Relaxed structures: I-43m Li3NbO4(110) on P-4m2 InGaAs2(100) [zincblende (110)]

1 cell of Li3NbO4(110) on 2 of InGaAs2(100), with [1-11] along [011]; the film is strained by +0.3% and −1.2% in the plane and +0.6% along its normal. The learned potential PET-MAD placed the film on the substrate, for up to three pairs of terminations. DFT then relaxed up to 6 Å on each side of the interface, with the rest of the substrate held and the rest of the film rigid, and the same atoms of each slab alone.

The interface (24 As, 12 Ga, 12 In, 36 Li, 12 Nb and 48 O atoms), relaxed in r2SCAN+rVV10:
144
Lattice="4.1287 5.929 0 -4.1287 5.929 0 0 0 56" pbc="T T F"
As -0.004 1.472 6.594
As -0.004 7.401 6.594
Ga -2.068 8.5 7.362
Ga 2.061 8.5 7.362
In 0.001 0.029 8.828
In 0.001 5.958 8.828
As -2.065 4.346 9.023
As 2.063 4.346 9.023
As 0.002 1.565 10.999
As 0.002 7.494 10.999
Ga -2.063 8.873 11.065
Ga 2.066 8.873 11.065
In 0 0 13.1
As -2.064 4.327 13.1
As 2.064 4.327 13.1
In 0 5.929 13.1
As 0 1.602 15.165
Ga -2.064 2.964 15.165
Ga 2.064 2.964 15.165
As 0 7.531 15.165
In 0 0 17.229
As -2.064 4.327 17.229
As 2.064 4.327 17.229
In 0 5.929 17.229
As 0 1.602 19.293
Ga -2.064 2.964 19.293
Ga 2.064 2.964 19.293
As 0 7.531 19.293
In 0 0 21.358
As -2.064 4.327 21.358
As 2.064 4.327 21.358
In 0 5.929 21.358
As 0 1.602 23.422
Ga -2.064 2.964 23.422
Ga 2.064 2.964 23.422
As 0 7.531 23.422
As -2.059 4.339 25.475
As 2.051 4.323 25.46
In 4.116 5.927 25.479
In 0.004 5.955 25.519
Ga -2.069 8.882 27.508
As -0.025 1.615 27.575
Ga -2.077 3.03 27.572
As 0.009 7.553 27.607
In 0.003 11.426 29.162
In -0.002 5.726 29.474
As 2.008 4.144 29.608
As -2.037 4.13 29.774
O 0.008 6.164 31.676
O 0.037 9.126 31.942
Li 2.291 3.352 31.973
Li -1.865 5.86 31.965
Nb 0.053 7.61 32.881
O -1.91 7.562 33.089
Li 0.101 4.732 33.228
O 2.088 4.628 33.338
Li 0.112 10.442 33.328
Li 0.279 1.648 33.444
O -1.982 4.615 33.352
O 2.085 7.578 33.373
O 0.011 0.17 34.638
O 0.022 3.107 34.655
Li 2.049 3.074 34.692
Nb -1.852 3.323 34.681
Nb 2.255 5.897 34.68
Li -2.059 6.154 34.678
O 0.163 6.229 34.651
O 0.173 8.934 34.688
Li 0.229 1.633 36.132
O -1.973 4.502 36.144
O 2.147 4.707 36.136
O -1.891 7.569 36.128
O 2.071 7.567 36.052
Li 0.12 4.509 36.332
Li 0.118 10.621 36.322
Nb -0.026 7.571 36.357
Li 2.122 3.265 37.562
Li -2.005 5.946 37.559
O 0.101 6.141 37.57
O 0.102 8.993 37.574
O 0.1 0.212 37.735
O 0.103 3.067 37.732
Li -2.006 3.265 37.739
Li 2.125 5.945 37.746
Nb -0.036 1.64 38.943
Li 0.116 4.699 38.989
Li 0.125 10.441 38.997
O 2.137 4.528 39.197
O -1.983 4.686 39.197
Li 0.23 7.576 39.19
O 2.233 7.568 39.159
O -2.056 7.576 39.276
O 0.178 0.29 40.627
O 0.161 2.977 40.626
Li -2.114 3.062 40.624
Nb 2.278 3.32 40.626
Nb -1.845 5.892 40.627
O 0.012 6.113 40.626
Li 2.012 6.139 40.623
O 0.009 9.037 40.626
O -2.056 7.576 41.974
O 2.138 4.528 42.054
O -1.98 4.686 42.057
Li 0.231 7.576 42.058
O 2.231 7.568 42.092
Li 0.126 10.443 42.249
Nb -0.038 1.639 42.306
Li 0.117 4.697 42.257
O 0.101 0.212 43.517
O 0.101 3.064 43.52
Li -2.007 3.265 43.508
Li 2.124 5.946 43.506
Li 2.123 3.265 43.685
Li -2.004 5.945 43.692
O 0.1 6.141 43.681
O 0.103 8.996 43.678
Li 0.126 4.517 44.91
Nb -0.029 7.569 44.896
Li 0.123 10.622 44.907
Li 0.229 1.64 45.102
O -1.978 4.508 45.107
O 2.154 4.698 45.106
O -1.895 7.567 45.121
O 2.078 7.568 45.197
O 0.024 0.163 46.588
O 0.024 3.114 46.589
Li 2.067 3.055 46.556
Nb -1.855 3.316 46.554
Nb 2.274 5.888 46.555
Li -2.062 6.149 46.553
O 0.177 6.218 46.574
O 0.176 8.914 46.573
Li 0.316 1.637 47.745
O -2.013 4.585 47.906
O 2.119 4.618 47.905
Li 0.105 4.757 47.945
O 2.097 7.566 47.879
Li 0.107 10.374 47.945
O -1.927 7.566 48.193
Nb 0.084 7.564 48.406
Li 2.314 3.335 49.205
Li -1.816 5.864 49.206
O 0.009 6.056 49.424
O 0.012 9.072 49.424

The strained slab of I-43m Li3NbO4(110) alone (36 Li, 12 Nb and 48 O atoms), relaxed in r2SCAN+rVV10:
96
Lattice="4.1287 5.929 0 -4.1287 5.929 0 0 0 30.72" pbc="T T F"
O 0.003 6.057 6.563
O 0.003 9.068 6.563
Li 2.3 3.335 6.752
Li -1.829 5.862 6.751
Nb 0.067 7.563 7.583
O -1.932 7.563 7.798
Li 0.092 4.738 8.032
Li 0.092 10.388 8.031
O -2.026 4.582 8.073
O 2.104 4.615 8.073
O 2.081 7.563 8.105
Li 0.291 1.634 8.219
O 0.008 0.162 9.391
O 0.007 3.107 9.39
Li 2.056 3.058 9.421
Nb -1.874 3.31 9.422
Nb 2.256 5.888 9.422
Li -2.074 6.138 9.423
O 0.162 6.211 9.411
O 0.161 8.915 9.411
O 2.067 7.564 10.786
Li 0.217 1.635 10.876
O -1.987 4.5 10.874
O 2.143 4.699 10.875
O -1.903 7.563 10.861
Li 0.111 4.51 11.062
Nb -0.039 7.564 11.089
Li 0.109 10.618 11.066
Li 2.111 3.261 12.297
Li -2.015 5.942 12.294
O 0.09 6.137 12.305
O 0.091 8.989 12.308
O 0.089 0.207 12.47
O 0.092 3.062 12.467
Li -2.016 3.261 12.473
Li 2.114 5.941 12.48
Nb -0.047 1.636 13.678
Li 0.105 4.695 13.724
Li 0.114 10.437 13.731
O 2.126 4.524 13.932
O -1.993 4.681 13.931
Li 0.22 7.572 13.924
O 2.222 7.564 13.893
O -2.067 7.572 14.011
O 0.167 0.286 15.362
O 0.151 2.973 15.36
Li -2.124 3.058 15.359
Nb 2.268 3.316 15.36
Nb -1.856 5.888 15.361
O 0.002 6.108 15.36
Li 2.001 6.135 15.357
O -0.002 9.032 15.36
O -2.067 7.572 16.708
O 2.127 4.523 16.789
O -1.991 4.681 16.792
Li 0.221 7.571 16.792
O 2.22 7.564 16.827
Nb -0.049 1.635 17.041
Li 0.107 4.693 16.992
Li 0.116 10.439 16.983
Li -2.018 3.261 18.243
Li 2.114 5.942 18.24
O 0.09 0.208 18.251
O 0.091 3.06 18.254
Li 2.112 3.261 18.42
Li -2.015 5.941 18.426
O 0.089 6.136 18.416
O 0.092 8.991 18.413
Li 0.115 4.512 19.644
Nb -0.04 7.565 19.63
Li 0.112 10.617 19.641
Li 0.219 1.635 19.836
O -1.988 4.504 19.842
O 2.143 4.694 19.84
O -1.905 7.563 19.855
O 2.067 7.564 19.932
O 0.013 0.159 21.323
O 0.013 3.11 21.324
Li 2.056 3.051 21.29
Nb -1.866 3.312 21.289
Nb 2.263 5.884 21.29
Li -2.073 6.145 21.288
O 0.166 6.214 21.309
O 0.166 8.91 21.308
Li 0.305 1.632 22.48
O -2.023 4.58 22.64
O 2.108 4.614 22.639
O 2.086 7.562 22.614
Li 0.095 4.753 22.679
Li 0.096 10.37 22.679
O -1.938 7.562 22.927
Nb 0.073 7.56 23.14
Li 2.303 3.331 23.94
Li -1.827 5.86 23.941
O -0.002 6.052 24.159
O 0.002 9.068 24.159

The interface (24 As, 12 Ga, 12 In, 36 Li, 12 Nb and 48 O atoms), relaxed in r2SCAN+rVV10:
144
Lattice="4.1287 5.929 0 -4.1287 5.929 0 0 0 56" pbc="T T F"
As -2.07 4.101 6.742
As 2.059 4.101 6.742
In -0.006 5.509 7.38
In -0.006 11.438 7.38
Ga -2.063 2.978 8.942
Ga 2.066 2.978 8.942
As 0 1.605 8.989
As 0 7.534 8.989
As -2.064 4.307 11.058
As 2.065 4.307 11.058
In 0.001 5.923 11.081
In 0.001 11.852 11.081
As 0 1.602 13.13
Ga -2.064 2.964 13.13
Ga 2.064 2.964 13.13
As 0 7.531 13.13
In 0 0 15.194
As -2.064 4.327 15.194
As 2.064 4.327 15.194
In 0 5.929 15.194
As 0 1.602 17.259
Ga -2.064 2.964 17.259
Ga 2.064 2.964 17.259
As 0 7.531 17.259
In 0 0 19.323
As -2.064 4.327 19.323
As 2.064 4.327 19.323
In 0 5.929 19.323
As 0 1.602 21.387
Ga -2.064 2.964 21.387
Ga 2.064 2.964 21.387
As 0 7.531 21.387
In 0 0 23.452
As -2.064 4.327 23.452
As 2.064 4.327 23.452
In 0 5.929 23.452
As -0.013 1.606 25.515
Ga -2.059 8.888 25.538
Ga 2.05 8.888 25.466
As 0.005 7.501 25.551
As -2.075 4.451 27.452
In 4.037 5.936 27.587
As 2.057 4.249 27.659
In 0.069 5.948 27.69
Ga 1.964 8.571 29.014
Ga -2.007 8.577 29.599
As -0.144 1.536 29.721
As 0.122 7.338 29.918
O 2 3.207 31.529
Li 0.116 3.456 31.794
Li -3.984 5.947 31.759
O -2.11 6.157 31.789
Nb -2.091 7.656 32.778
O 0.133 1.802 33.054
Li 2.096 4.62 33.065
O 0.017 4.745 33.184
Li -2.014 4.833 33.179
O -0.04 10.646 33.173
O -0.056 7.705 33.256
Li 2.28 7.703 33.258
O 2.171 3.135 34.519
Li -0.056 3.201 34.548
O -2.114 3.254 34.483
Nb 0.16 6.028 34.527
O 2.03 6.247 34.498
O -1.951 6.346 34.542
Nb 0.132 9.388 34.531
Li -0.078 0.357 34.551
O -0.048 7.715 35.911
O 0.119 1.785 36.002
O 0.034 4.851 35.992
Li 2.234 7.723 35.985
O 0.027 10.58 35.987
Li -2.002 4.664 36.177
Li 2.128 4.843 36.189
Nb -2.144 7.715 36.219
Li 0.006 0.165 37.418
O 2.112 3.212 37.432
Li 0.003 3.413 37.42
O -2.018 6.289 37.429
O -2.016 3.215 37.591
Li 0.006 6.093 37.604
O 2.11 6.289 37.594
Li 0.005 9.342 37.597
Li -2.003 4.847 38.848
Nb 1.974 7.717 38.802
Li 2.135 4.66 38.855
Li -1.888 7.724 39.048
O 0.115 7.716 39.017
O -0.046 1.795 39.135
O 0.018 4.676 39.056
O 0.028 10.763 39.055
O -1.957 3.125 40.484
O 2.019 3.256 40.484
Nb 0.16 3.468 40.484
Nb -3.963 6.04 40.485
O -2.106 6.261 40.484
Li -0.107 6.287 40.481
O 2.188 6.367 40.486
Li -0.104 9.139 40.483
O -0.046 1.795 41.832
O 0.02 4.676 41.913
Li -1.887 7.724 41.916
O 0.03 10.763 41.916
O 0.113 7.716 41.951
Li 2.137 4.662 42.108
Li -2.001 4.846 42.116
Nb 1.972 7.716 42.165
O -2.017 3.212 43.378
Li 0.006 6.094 43.364
O 2.111 6.289 43.375
Li 0.003 9.342 43.367
O 2.113 3.215 43.537
Li 0.005 3.413 43.544
O -2.019 6.289 43.54
Li 0.006 0.165 43.55
Li -1.993 4.665 44.768
Li 2.133 4.841 44.765
Nb -2.148 7.717 44.754
O 0.116 1.786 44.98
O 0.036 4.846 44.965
Li 2.24 7.717 44.96
O 0.033 10.585 44.966
O -0.041 7.716 45.056
Li -0.052 0.369 46.412
Li -0.052 3.203 46.414
O -2.094 3.262 46.448
Nb 0.156 6.037 46.414
O 2.035 6.24 46.447
O -1.942 6.367 46.433
O -1.942 9.063 46.432
Nb 0.155 9.393 46.413
Li 2.326 7.714 47.604
O -0.021 7.714 47.738
Li 2.117 4.593 47.803
O 0 4.766 47.763
Li -2.013 4.905 47.803
O -0.002 10.662 47.764
O 0.083 1.785 48.051
Nb -2.034 7.713 48.265
Li 0.195 3.483 49.064
Li -3.935 6.012 49.065
O 2.022 3.292 49.283
O -2.109 6.204 49.283

The interface (24 As, 12 Ga, 12 In, 36 Li, 12 Nb and 48 O atoms), relaxed in r2SCAN+rVV10:
144
Lattice="4.1287 5.929 0 -4.1287 5.929 0 0 0 56" pbc="T T F"
As -0.004 1.472 6.61
As -0.004 7.401 6.61
Ga -2.068 8.5 7.378
Ga 2.061 8.5 7.378
In 0.001 0.029 8.844
In 0.001 5.958 8.844
As -2.065 4.346 9.039
As 2.063 4.346 9.039
As 0.002 1.565 11.015
As 0.002 7.494 11.015
Ga -2.063 8.873 11.081
Ga 2.066 8.873 11.081
In 0 0 13.116
As -2.064 4.327 13.116
As 2.064 4.327 13.116
In 0 5.929 13.116
As 0 1.602 15.181
Ga -2.064 2.964 15.181
Ga 2.064 2.964 15.181
As 0 7.531 15.181
In 0 0 17.245
As -2.064 4.327 17.245
As 2.064 4.327 17.245
In 0 5.929 17.245
As 0 1.602 19.309
Ga -2.064 2.964 19.309
Ga 2.064 2.964 19.309
As 0 7.531 19.309
In 0 0 21.374
As -2.064 4.327 21.374
As 2.064 4.327 21.374
In 0 5.929 21.374
As 0 1.602 23.438
Ga -2.064 2.964 23.438
Ga 2.064 2.964 23.438
As 0 7.531 23.438
In -0.006 0.029 25.536
As 2.081 4.315 25.503
As -2.068 4.352 25.464
In 0.018 5.929 25.497
Ga -2.042 2.995 27.512
As 0.007 1.637 27.616
Ga 2.084 3.011 27.614
As 0.029 7.547 27.597
In 0.102 5.486 29.169
In 4.008 5.755 29.486
As -2.128 4.265 29.594
As 2.106 4.049 29.831
O 0.169 0.332 31.628
Li -2.11 6.118 31.797
O -0.023 3.216 31.916
Li -1.904 3.322 31.919
Nb -0.086 1.721 32.89
Li -0.036 10.744 33.047
O 2.172 7.66 33.137
Li 0.267 4.574 33.186
O -2.086 4.722 33.168
O 2.187 4.559 33.327
O -2.009 7.51 33.264
Li 0.285 7.54 33.417
O 0.145 0.276 34.595
O 0.011 6.033 34.585
Li 2.07 6.097 34.59
Nb -1.829 9.199 34.611
O 0.199 2.957 34.653
Nb -1.874 5.861 34.653
O 0.037 8.964 34.652
Li 1.999 8.969 34.679
O -1.991 4.606 36.044
O -2.053 7.457 35.993
O 2.167 4.419 36.104
Li 0.236 7.49 36.089
O 2.234 7.499 36.095
Li 0.148 4.598 36.245
Nb -0.034 1.558 36.309
Li 0.101 10.343 36.286
O 0.104 2.984 37.521
Li -2.001 3.179 37.51
Li 2.125 5.86 37.513
O -4.024 6.061 37.524
Li 2.128 3.18 37.696
Li -2.002 5.861 37.69
O 0.106 6.059 37.683
O 0.103 8.914 37.686
Li 0.119 4.427 38.94
Nb -0.033 7.485 38.894
Li 0.128 10.542 38.948
Li 0.234 1.549 39.141
O -1.979 4.44 39.147
O 2.14 4.597 39.148
O -1.892 7.487 39.109
O 2.076 7.479 39.227
O 0.013 0.089 40.576
O 0.016 3.013 40.577
Li 2.015 2.987 40.574
Nb -1.842 3.233 40.577
Nb 2.282 5.806 40.577
Li -2.11 6.063 40.575
O 0.165 6.148 40.577
O 0.181 8.835 40.578
O 2.076 7.478 41.925
Li 0.235 1.55 42.008
O -1.977 4.44 42.008
O 2.142 4.598 42.005
O -1.894 7.486 42.043
Li 0.121 4.428 42.208
Li 0.13 10.54 42.2
Nb -0.035 7.486 42.257
Li 2.128 3.179 43.456
Li -2.004 5.86 43.459
O 0.105 6.061 43.471
O 0.104 8.913 43.467
O 0.103 2.985 43.632
Li -2.001 3.18 43.643
Li 2.127 5.861 43.636
O -4.023 6.059 43.629
Nb -0.036 1.555 44.846
Li 0.163 4.597 44.883
Li 0.097 10.347 44.859
O 2.161 4.425 45.043
Li 0.236 7.498 45.044
O -1.985 4.596 45.098
O 2.232 7.497 45.05
O -2.047 7.457 45.153
Li 2.014 8.948 46.445
O 0.162 0.269 46.535
O 0.202 2.95 46.515
Nb -1.859 5.858 46.472
O 0.021 6.028 46.536
O 0.041 8.988 46.493
Nb -1.833 9.202 46.531
Li 2.063 6.11 46.569
Li 0.307 7.531 47.657
O 2.178 4.545 47.832
O -1.988 7.519 47.884
Li 0.237 4.501 47.969
O -2.031 4.737 47.99
O 2.156 7.664 48.01
Li -0.046 10.786 48.019
Nb -0.084 1.695 48.306
Li -1.929 3.303 49.121
Li -2.122 6.177 49.248
O -0.089 3.187 49.349
O -3.922 6.195 49.406

The strained slab of I-43m Li3NbO4(110) alone (36 Li, 12 Nb and 48 O atoms), relaxed in r2SCAN+rVV10:
96
Lattice="4.1287 5.929 0 -4.1287 5.929 0 0 0 30.72" pbc="T T F"
O -3.918 6.179 6.531
O -0.062 3.165 6.59
Li -2.111 6.165 6.662
Li -1.896 3.291 6.794
Nb -0.077 1.675 7.633
Li 0.231 4.512 7.948
O -2.015 4.73 7.939
O 2.167 7.658 7.922
Li -0.033 10.75 7.908
O -1.986 7.515 8.046
O 2.163 4.55 8.103
Li 0.297 7.531 8.25
O 0.166 0.262 9.397
O 0.205 2.947 9.423
O 0.023 6.036 9.401
Li 2.064 6.096 9.369
O 0.041 8.987 9.427
Nb -1.837 9.202 9.395
Li -2.107 3.026 9.472
Nb -1.858 5.863 9.455
O -1.98 4.599 10.831
O -2.038 7.458 10.778
O 2.17 4.422 10.887
Li 0.24 7.501 10.884
O 2.24 7.501 10.879
Li 0.16 4.604 11.037
Nb -0.03 1.56 11.089
Li 0.103 10.35 11.063
O 0.111 2.986 12.304
Li -1.994 3.182 12.293
Li 2.132 5.862 12.295
O -4.017 6.064 12.307
Li 2.135 3.182 12.479
Li -1.995 5.863 12.472
O 0.113 6.061 12.465
O 0.11 8.916 12.468
Li 0.126 4.429 13.723
Nb -0.026 7.487 13.677
Li 0.135 10.544 13.73
Li 0.241 1.551 13.923
O -1.972 4.442 13.93
O 2.147 4.599 13.931
O -1.885 7.489 13.892
O 2.083 7.481 14.01
O 0.019 0.091 15.359
O 0.023 3.015 15.359
Li 2.022 2.989 15.356
Nb -1.835 3.236 15.36
Nb 2.289 5.808 15.359
Li -2.103 6.065 15.358
O 0.172 6.15 15.359
O 0.188 8.837 15.36
O 2.083 7.481 16.707
Li 0.242 1.552 16.791
O -1.97 4.442 16.79
O 2.148 4.6 16.788
O -1.887 7.488 16.826
Li 0.128 4.43 16.991
Nb -0.028 7.488 17.04
Li 0.137 10.543 16.982
Li 2.135 3.181 18.239
Li -1.997 5.862 18.242
O 0.111 8.915 18.25
O 0.112 6.064 18.253
O 0.11 2.987 18.415
Li -1.994 3.182 18.425
Li 2.134 5.863 18.419
O -4.016 6.061 18.412
Nb -0.029 1.557 19.628
Li 0.104 10.35 19.642
Li 0.17 4.599 19.665
O 2.168 4.427 19.825
Li 0.243 7.501 19.826
O 2.239 7.5 19.833
O -1.978 4.598 19.881
O -2.04 7.459 19.935
Li 2.021 8.951 21.228
O 0.169 0.271 21.317
O 0.209 2.952 21.298
Nb -1.853 5.86 21.255
O 0.028 6.03 21.319
O 0.048 8.99 21.275
Nb -1.826 9.205 21.314
Li 2.07 6.112 21.352
Li 0.314 7.533 22.44
O 2.184 4.547 22.615
O -1.981 7.521 22.666
Li 0.244 4.503 22.751
O -2.024 4.739 22.772
O 2.163 7.666 22.792
Li -0.04 10.788 22.801
Nb -0.077 1.697 23.088
Li -1.922 3.305 23.904
Li -2.115 6.179 24.03
O -0.082 3.19 24.131
O -3.915 6.197 24.189
